Relaxed surfaces of Sn3Sb2Zn (Pmma)

Miller indices refer to the conventional cell with roughly a = 4.5 Å, b = 4.5 Å, c = 18.9 Å. A slab's termination, or an adsorbate's site, needn't be the most stable one. Unless it was free, the lattice is the bulk crystal's, which may come from another functional.

A (001) slab (8 Sb, 12 Sn and 4 Zn atoms), relaxed in r2SCAN+rVV10 with the first 14 atoms held:
24
Lattice="6.402 0 0 -0.0003 6.402 0 0 0 33.225" pbc="T T F"
Sn 0.8 2.401 11.878
Sn 4.001 5.602 11.878
Sn 2.401 0.8 13.538
Sn 5.602 4.001 13.538
Sn 4.001 2.401 15.2
Sn 0.8 5.602 15.2
Sb 5.602 0.8 16.92
Sb 2.401 4.001 16.92
Zn 0.8 2.401 18.276
Zn 4.001 5.602 18.276
Sb 2.401 0.8 19.636
Sb 5.602 4.001 19.636
Sn 4.001 2.401 21.353
Sn 0.8 5.602 21.353
Zn 2.401 0.8 8.36
Sb 4.186 2.586 8.427
Sb 0.615 5.416 8.427
Sn 5.602 0.8 10.199
Sn 2.401 4.001 10.199
Sn 5.602 0.8 23.026
Sn 2.401 4.001 23.026
Sb 0.985 2.215 24.798
Sb 3.816 5.787 24.798
Zn 5.602 4.001 24.866

A (001) slab (4 Sb, 6 Sn and 2 Zn atoms), relaxed in r2SCAN+rVV10:
12
Lattice="4.527 0 0 0 4.5268 0 0 0 31.5711" pbc="T T F"
Sn 3.395 0 7.047
Sb 3.395 2.263 8.829
Zn 1.132 2.263 10.201
Sb 1.132 0 11.564
Sn 3.395 0 13.274
Sn 3.395 2.263 14.958
Sn 1.132 2.263 16.613
Sn 1.132 0 18.297
Sb 3.395 0 20.007
Zn 3.395 2.263 21.37
Sb 1.132 2.263 22.742
Sn 1.132 0 24.524
